Relaxed crystal structures

Li2SO4 (P21/c), relaxed in r2SCAN+rVV10:
{"group": "P2_1/a", "cell": {"a": 8.121, "b": 4.931, "c": 8.387, "beta": 107.95}, "sites": [["Li", "4e", 0.205, 0.5726, 0.3816], ["Li", "4e", 0.4406, 0.579, 0.129], ["S", "4e", 0.3177, 0.0677, 0.2524], ["O", "4e", 0.4717, -0.0623, 0.2272], ["O", "4e", 0.166, 0.0138, 0.1045], ["O", "4e", 0.2818, -0.0515, 0.4007], ["O", "4e", 0.3481, 0.3624, 0.2778]]}

Li2SO4 (I4/m), relaxed in r2SCAN+rVV10:
{"group": "I4/m", "cell": {"a": 9.642, "c": 8.504}, "sites": [["Li", "16i", 0.154, 0.3731, 0.3483], ["S", "8h", 0.162, 0.372, 0], ["O", "8h", 0.0175, 0.3205, 0], ["O", "8h", 0.2587, 0.2537, 0], ["O", "16i", 0.1842, 0.4566, 0.1434]]}

BeSO4 (P-43n), relaxed in r2SCAN+rVV10:
{"group": "P-43n", "cell": {"a": 7.992}, "sites": [["S", "6d", 0.25, 0, 0.5], ["Be", "6c", 0.25, 0.5, 0], ["O", "24i", 0.1469, 0.1331, 0.4252]]}

Be4O(SO4)3 (F-43c), relaxed in r2SCAN+rVV10:
{"group": "F-43c", "cell": {"a": 13.238}, "sites": [["Be", "32e", 0.177, 0.177, 0.177], ["S", "24c", 0, 0.25, 0.25], ["O", "8b", 0.25, 0.25, 0.25], ["O", "96h", 0.0652, 0.1629, 0.2254]]}

Li2SO4 (P63/m), relaxed in r2SCAN+rVV10:
{"group": "P6_3/m", "cell": {"a": 8.36, "c": 8.43}, "sites": [["Li", "12i", 0.3437, 0.0299, 0.5984], ["S", "6h", 0.3458, 0.0347, 0.25], ["O", "6h", 0.1533, 0.8807, 0.25], ["O", "6h", 0.4739, -0.0389, 0.25], ["O", "12i", 0.3774, 0.1479, 0.3946]]}
